Relaxed structures: F-43m LuNiSb(110) on I-42d CuGaSe2(110)

3 cells of LuNiSb(110) on 2 of CuGaSe2(110), with [1-1-2] along [1-10]; the film is strained by +4.2% and +2.8% in the plane and −2.3% along its normal. The learned potential PET-MAD placed the film on the substrate, for up to three pairs of terminations. DFT then relaxed up to 6 Å on each side of the interface, with the rest of the substrate held and the rest of the film rigid, and the same atoms of each slab alone.

The interface (24 Cu, 24 Ga, 33 Lu, 33 Ni, 33 Sb and 48 Se atoms), relaxed in r2SCAN+rVV10:
195
Lattice="4.6083 6.4309 0 -8.9742 6.4309 0 0 0 60.48" pbc="T T F"
Se -3.401 2.473 7.339
Se -5.584 8.904 7.339
Se -7.938 5.701 7.681
Se -1.146 5.7 7.681
Cu -1.494 3.41 8.284
Ga -5.898 6.819 8.259
Ga 0.893 6.819 8.259
Cu -3.676 9.841 8.284
Cu -6.474 9.459 9.481
Cu 0.317 9.459 9.481
Se 0.098 2.423 9.693
Se -4.485 5.522 9.689
Se 2.306 5.522 9.689
Ga -2.25 6.434 9.678
Ga 4.541 6.435 9.678
Se -2.085 8.853 9.693
Ga -1.067 3.226 11.649
Cu -5.586 6.423 11.634
Cu 1.205 6.423 11.634
Se -5.537 8.832 11.625
Se 1.254 8.832 11.625
Ga -3.25 9.657 11.649
Se -7.863 5.647 11.669
Se -1.071 5.647 11.669
Cu 0 0 13.628
Se 0.021 2.399 13.643
Ga -4.487 3.215 13.628
Ga 2.304 3.215 13.628
Se -4.448 5.639 13.612
Se 2.343 5.639 13.612
Cu -2.183 6.431 13.628
Se -2.161 8.83 13.643
Se -3.356 2.424 15.621
Cu -1.091 3.215 15.605
Se -1.07 5.615 15.59
Ga -5.579 6.431 15.605
Ga 1.213 6.431 15.605
Se -5.539 8.855 15.621
Cu -3.274 9.646 15.605
Se -3.253 12.045 15.59
Ga 0 0 17.583
Se 0.039 2.424 17.568
Cu -4.487 3.215 17.583
Cu 2.304 3.215 17.583
Se -4.466 5.615 17.599
Se 2.326 5.615 17.599
Ga -2.183 6.431 17.583
Se -2.144 8.855 17.568
Se -5.557 8.83 19.546
Se 1.234 8.83 19.546
Ga -1.091 3.215 19.561
Se -7.843 5.639 19.576
Se -1.052 5.639 19.576
Cu -5.579 6.431 19.561
Cu 1.213 6.431 19.561
Ga -3.274 9.646 19.561
Cu 0 0 21.539
Ga -4.487 3.215 21.539
Ga 2.304 3.215 21.539
Se -4.448 5.639 21.524
Se 2.343 5.639 21.524
Cu -2.183 6.431 21.539
Se 0.021 2.399 21.554
Se -2.161 8.83 21.554
Se -3.356 2.424 23.532
Cu -1.091 3.215 23.517
Se -1.07 5.615 23.502
Ga -5.579 6.431 23.517
Ga 1.213 6.431 23.517
Se -5.539 8.855 23.532
Cu -3.274 9.646 23.517
Se -3.253 12.045 23.502
Cu 2.195 3.24 25.394
Se -2.108 8.841 25.409
Ga 0.001 0.023 25.505
Se -0.029 2.44 25.527
Cu -4.468 3.215 25.517
Se -4.422 5.613 25.463
Se 2.34 5.62 25.536
Ga -2.108 6.424 25.545
Cu -5.662 6.667 27.255
Ga -3.338 9.619 27.324
Ga -1.189 3.22 27.542
Se -7.826 5.641 27.482
Se -0.849 5.627 27.528
Se 1.178 8.762 27.474
Se -5.673 9.051 27.478
Cu 1.448 6.369 27.688
Se -4.142 5.667 28.894
Se -2.302 8.945 29.324
Cu -1.974 6.574 29.457
Se -0.29 2.145 29.573
Ga -4.457 3.254 29.554
Ga -5.635 7.674 29.604
Se 2.509 5.599 29.749
Cu -4.038 12.532 29.792
Lu 2.21 7.956 31.386
Lu -5.231 10.248 31.428
Lu -3.985 5.819 31.609
Sb -6.997 5.07 31.686
Sb -0.8 6.948 31.745
Ni 1.296 5.333 31.808
Ni -6.197 7.632 31.79
Ni 0.045 9.472 31.814
Sb 0.808 2.854 31.915
Ni -0.962 2.173 33.738
Sb -3.195 3.746 33.793
Sb 2.837 5.928 33.782
Ni -2.45 6.503 33.797
Sb -4.654 8.098 33.782
Lu -1.681 9.152 33.762
Ni -3.905 10.781 33.772
Lu -0.283 4.865 33.886
Lu -7.768 6.985 33.878
Lu -3.97 5.925 35.918
Lu 2.098 8.066 35.922
Ni -0.127 9.692 35.948
Lu -5.418 10.217 35.924
Sb -2.362 11.286 35.949
Sb 0.547 2.724 35.953
Ni 1.343 5.425 35.958
Sb -0.921 7.039 35.953
Ni -6.172 7.557 35.962
Ni -0.974 2.197 38.077
Sb -3.215 3.798 38.075
Lu -0.208 4.859 38.077
Sb 2.849 5.941 38.075
Ni -2.429 6.484 38.077
Lu -7.727 7.003 38.077
Sb -4.67 8.085 38.075
Lu -1.663 9.146 38.077
Ni -3.884 10.772 38.077
Sb 0.544 2.726 40.216
Ni 1.33 5.413 40.218
Lu -3.967 5.931 40.218
Sb -0.911 7.013 40.216
Ni -6.188 7.556 40.218
Lu 2.096 8.074 40.218
Ni -0.125 9.7 40.218
Lu -5.423 10.218 40.218
Sb -2.366 11.3 40.216
Ni -0.974 2.197 42.359
Sb -3.215 3.798 42.357
Lu -0.208 4.859 42.359
Sb 2.849 5.941 42.357
Ni -2.429 6.484 42.359
Lu -7.727 7.003 42.359
Sb -4.67 8.085 42.357
Lu -1.663 9.146 42.359
Ni -3.884 10.772 42.359
Sb 0.544 2.726 44.498
Ni 1.33 5.413 44.5
Lu -3.967 5.931 44.5
Sb -0.911 7.013 44.498
Ni -6.188 7.556 44.5
Lu 2.096 8.074 44.5
Ni -0.125 9.7 44.5
Lu -5.423 10.218 44.5
Sb -2.366 11.3 44.498
Ni -0.974 2.197 46.641
Sb -3.215 3.798 46.639
Lu -0.208 4.859 46.641
Sb 2.849 5.941 46.639
Ni -2.429 6.484 46.641
Lu -7.727 7.003 46.641
Sb -4.67 8.085 46.639
Lu -1.663 9.146 46.641
Ni -3.884 10.772 46.641
Sb 0.538 2.723 48.774
Ni 1.335 5.413 48.779
Lu -3.974 5.929 48.769
Sb -0.917 7.01 48.774
Ni -6.184 7.556 48.779
Lu 2.09 8.073 48.769
Ni -0.12 9.7 48.779
Lu -5.429 10.216 48.769
Sb -2.372 11.297 48.774
Ni -0.999 2.187 50.916
Sb -3.207 3.802 50.922
Lu -0.223 4.851 50.93
Sb 2.857 5.945 50.922
Ni -2.454 6.474 50.916
Lu -7.741 6.994 50.93
Sb -4.662 8.089 50.922
Lu -1.678 9.138 50.93
Ni -3.91 10.761 50.916
Ni 1.291 5.396 52.892
Ni -6.228 7.54 52.892
Ni -0.164 9.683 52.892
Lu -3.975 5.931 53.028
Lu 2.089 8.074 53.028
Lu -5.43 10.218 53.028
Sb 0.576 2.741 53.132
Sb -0.88 7.029 53.132
Sb -2.335 11.316 53.132

The strained slab of F-43m LuNiSb(110) alone (33 Lu, 33 Ni and 33 Sb atoms), relaxed in r2SCAN+rVV10:
99
Lattice="4.6083 6.4309 0 -8.9742 6.4309 0 0 0 34.56" pbc="T T F"
Sb 0.611 2.742 6.519
Sb -0.844 7.029 6.519
Sb -2.299 11.316 6.519
Lu -3.947 5.927 6.656
Lu 2.116 8.071 6.656
Lu -5.402 10.214 6.656
Ni 1.354 5.407 6.794
Ni -6.165 7.55 6.794
Ni -0.102 9.694 6.794
Ni -0.993 2.177 8.737
Sb -3.157 3.806 8.725
Lu -0.182 4.854 8.71
Sb 2.906 5.949 8.725
Ni -2.448 6.464 8.737
Lu -7.701 6.997 8.71
Sb -4.612 8.093 8.725
Lu -1.638 9.141 8.71
Ni -3.903 10.751 8.737
Sb 0.58 2.725 10.862
Ni 1.381 5.421 10.871
Lu -3.94 5.93 10.866
Sb -0.875 7.013 10.862
Ni -6.138 7.565 10.871
Lu 2.124 8.074 10.866
Ni -0.074 9.709 10.871
Lu -5.395 10.217 10.866
Sb -2.33 11.3 10.862
Ni -0.931 2.201 12.999
Sb -3.172 3.801 12.998
Lu -0.165 4.863 12.999
Sb 2.891 5.945 12.998
Ni -2.386 6.488 12.999
Lu -7.684 7.006 12.999
Sb -4.628 8.089 12.998
Lu -1.62 9.15 12.999
Ni -3.841 10.775 12.999
Sb 0.587 2.73 15.139
Ni 1.373 5.417 15.14
Lu -3.925 5.935 15.14
Sb -0.868 7.017 15.139
Ni -6.146 7.56 15.14
Lu 2.139 8.078 15.14
Ni -0.082 9.704 15.14
Lu -5.38 10.222 15.14
Sb -2.323 11.304 15.139
Ni -0.931 2.201 17.281
Sb -3.172 3.801 17.28
Lu -0.165 4.863 17.281
Sb 2.891 5.945 17.28
Ni -2.386 6.488 17.281
Lu -7.684 7.006 17.281
Sb -4.628 8.089 17.28
Lu -1.62 9.15 17.281
Ni -3.841 10.775 17.281
Sb 0.587 2.73 19.421
Ni 1.373 5.417 19.422
Lu -3.925 5.935 19.422
Sb -0.868 7.017 19.421
Ni -6.146 7.56 19.422
Lu 2.139 8.078 19.422
Ni -0.082 9.704 19.422
Lu -5.38 10.222 19.422
Sb -2.323 11.304 19.421
Ni -0.931 2.201 21.563
Sb -3.172 3.801 21.562
Lu -0.165 4.863 21.563
Sb 2.891 5.945 21.562
Ni -2.386 6.488 21.563
Lu -7.684 7.006 21.563
Sb -4.628 8.089 21.562
Lu -1.62 9.15 21.563
Ni -3.841 10.775 21.563
Sb 0.581 2.727 23.697
Ni 1.378 5.417 23.702
Lu -3.931 5.933 23.692
Sb -0.874 7.014 23.697
Ni -6.141 7.56 23.702
Lu 2.133 8.077 23.692
Ni -0.077 9.704 23.702
Lu -5.386 10.22 23.692
Sb -2.33 11.301 23.697
Ni -0.956 2.191 25.839
Sb -3.164 3.806 25.845
Sb 2.9 5.949 25.845
Ni -2.412 6.478 25.839
Sb -4.619 8.093 25.845
Ni -3.867 10.765 25.839
Lu -0.18 4.854 25.853
Lu -7.699 6.998 25.853
Lu -1.635 9.142 25.853
Ni 1.334 5.4 27.814
Ni -6.185 7.543 27.814
Ni -0.121 9.687 27.814
Lu -3.932 5.935 27.951
Lu 2.132 8.078 27.951
Lu -5.387 10.222 27.951
Sb 0.618 2.745 28.055
Sb -0.837 7.033 28.055
Sb -2.292 11.32 28.055
